Relaxed structures from a DFT study of N on O's site in amorphous Ga2O3

They can include metastable forms and reference structures, such as a clean host or a free molecule. Learned potentials proposed many of the starting structures, and made any amorphous part.

A periodic cell (Ga72NO107, charge -1), relaxed in HSE06:
180
Lattice="12.9577 0 0 0 12.9577 0 0 0 12.9577" pbc="T T T"
Ga 9.042 2.067 0.157
O 1.556 5.233 0.31
O 7.988 7.207 0.277
O 11.596 12.403 0.3
O 10.356 8.972 0.351
Ga 8.044 11.878 0.388
O 4.856 10.95 0.477
Ga 3.953 2.065 0.627
O 2.325 2.881 0.696
O 0.085 7.711 0.723
O 2.849 8.095 0.655
O 10.528 3.049 0.76
Ga 0.384 11.951 0.762
O 8.01 3.431 0.872
Ga 6.226 3.82 0.89
O 5.736 8.316 0.877
O 9.078 0.503 0.999
Ga 9.556 4.691 0.963
O 11.39 5.528 0.972
Ga 1.368 8.705 1.547
O 1.005 10.43 1.649
O 6.157 5.484 1.664
O 9.178 11.085 1.729
O 5.272 2.438 1.944
Ga 1.63 4.222 1.933
Ga 4.263 8.301 1.874
O 6.837 12.227 1.857
Ga 10.528 12.501 1.937
Ga 12.342 6.61 2.082
Ga 8.017 7.117 2.107
Ga 10.333 9.602 2.167
Ga 5.285 11.283 2.226
Ga 11.426 2.979 2.337
O 9.046 5.611 2.43
O 0.74 12.775 2.357
O 0.313 2.977 2.477
O 11.583 10.953 2.586
O 11.366 1.166 2.778
O 8.999 8.515 2.85
O 0.847 5.824 2.855
O 4.339 9.817 2.942
O 4.507 12.826 2.918
O 4.096 6.899 3.036
O 11.685 8.078 2.985
Ga 5.743 1.251 3.232
O 2.964 4.39 3.198
Ga 0.527 1.337 3.313
O 1.907 8.361 3.324
Ga 0.378 11.148 3.342
Ga 8.044 12.143 3.285
Ga 5.662 5.976 3.363
O 10.843 3.925 3.706
Ga 2.381 6.422 3.742
O 7.091 7.076 3.702
O 9.76 12.456 3.828
O 7.436 0.979 3.875
O 2.268 1.478 4.05
O 6.974 10.953 4.126
O 2.158 11.334 4.117
Ga 9.425 4.897 4.163
Ga 2.932 9.658 4.166
Ga 3.196 12.842 4.219
Ga 3.327 3.025 4.363
Ga 10.881 0.713 4.565
O 7.965 3.85 4.589
Ga 8.788 7.965 4.634
O 4.872 2.008 4.722
Ga 11.843 8.626 4.705
O 5.296 4.971 4.84
O 12.708 0.511 4.865
O 12.945 10.112 4.866
Ga 8.241 2.08 5.146
O 9.75 6.436 5.127
O 10.169 9.289 5.126
O 2.616 6.586 5.521
O 4.282 12.589 5.684
O 9.919 1.677 5.757
O 3.581 9.537 5.848
Ga 7.368 10.657 5.83
O 2.904 3.803 5.932
Ga 6.568 4.126 5.906
O 7.756 8.664 5.942
Ga 3.969 5.502 6.141
O 11.993 7.65 6.224
Ga 5.543 1.008 6.342
O 6.911 2.35 6.407
O 12.792 2.83 6.351
Ga 0.433 1.031 6.574
O 10.253 4.317 6.619
Ga 11.037 6.024 6.63
Ga 0.478 10.509 6.633
Ga 4.488 10.991 6.561
O 6.777 12.608 6.69
O 4.804 7.174 6.823
O 8.873 11.169 6.778
Ga 6.288 8.212 6.912
Ga 10.186 9.881 6.851
O 5.987 10.06 6.893
O 1.185 12.153 6.924
O 1.356 8.961 7.079
O 7.363 5.126 7.22
O 12.832 5.58 7.165
Ga 3.186 8.215 7.238
Ga 11.03 2.647 7.257
O 2.081 1.505 7.418
O 4.875 4.333 7.359
O 11.705 10.83 7.377
Ga 3.375 2.97 7.538
Ga 0.486 7.316 7.458
O 11.854 0.832 7.626
Ga 0.536 3.965 7.644
O 4.664 1.608 7.899
Ga 8.008 12.341 8.01
Ga 9.038 4.693 8.088
O 3.864 11.588 8.121
O 2.232 6.861 8.2
Ga 2.467 12.816 8.159
O 9.821 8.916 8.345
O 10.206 6.198 8.372
O 9.529 2.841 8.494
O 2.19 4.111 8.472
Ga 11.323 12.298 8.478
Ga 6.143 4.811 8.706
O 6.878 8.033 8.68
O 4.093 8.906 8.828
O 12.25 3.263 8.853
O 9.596 12.916 8.868
O 12.541 7.855 9.045
Ga 8.238 9.151 9.278
O 7.654 10.918 9.336
O 7.277 0.687 9.457
Ga 2.757 5.641 9.511
Ga 10.703 7.577 9.507
Ga 5.567 1.587 9.575
O 7.89 4.917 9.572
O 4.794 5.962 9.61
Ga 5.285 7.788 9.661
Ga 3.486 10.604 9.665
Ga 9.323 1.623 9.809
O 5.633 3.415 9.889
O 1.807 9.782 9.855
N 2.141 12.303 9.891
O 11.959 11.797 10.161
Ga 0.891 8.277 10.279
Ga 12.493 2.525 10.479
Ga 0.755 11.169 10.61
O 4.461 0.682 10.655
O 9.194 8.365 10.664
Ga 7.65 12.18 10.666
O 11.03 1.403 10.821
O 2.963 4.402 10.946
O 1.966 6.897 10.875
O 4.786 10.738 10.984
O 1.236 2.034 11.157
Ga 8.144 4.319 11.242
Ga 2.364 0.524 11.314
O 8.559 2.45 11.335
Ga 4.829 4.486 11.322
O 11.487 6.991 11.274
O 5.931 8.092 11.331
O 12.926 9.45 11.469
Ga 10.988 12.611 11.54
O 12.701 4.046 11.574
O 9.223 12.144 11.63
O 6.636 5.042 12.011
Ga 4.857 12.354 12.034
Ga 1.628 3.701 12.06
O 9.653 4.997 12.063
Ga 11.506 5.324 12.065
O 6.706 12.653 12.137
O 1.162 12.147 12.162
Ga 11.85 8.396 12.444
Ga 8.725 8.69 12.407
Ga 5.711 9.661 12.369
O 4.394 6.012 12.472
O 7.563 10.125 12.485
O 5.048 3.133 12.577
Ga 2.659 6.53 12.564
Ga 6.114 6.744 12.778
O 3.487 0.431 12.911
